Relaxed structures: PtSn2 with Fe on 1 of 7 Pt sites and In on 3 of 14 Sn sites

The cell and atoms relaxed within their starting symmetry. The learned potential PET-MAD chose the sites of any additives.

The crystal (FeIn3Pt6Sn11), relaxed in r2SCAN:
{"group": "R3", "cell": {"a": 11.978, "c": 11.088}, "sites": [["Fe", "3a", 0, 0, 0.0017], ["In", "9b", 0.0481, 0.2393, 0.4155], ["Pt", "9b", 0.0504, 0.2363, 0.6683], ["Pt", "9b", 0.1407, 0.7146, 0.9977], ["Sn", "3a", 0, 0, 0.2462], ["Sn", "3a", 0, 0, 0.7618], ["Sn", "9b", 0.0448, 0.2328, 0.9199], ["Sn", "9b", 0.1454, 0.7162, 0.248], ["Sn", "9b", 0.1498, 0.7132, 0.7473]]}
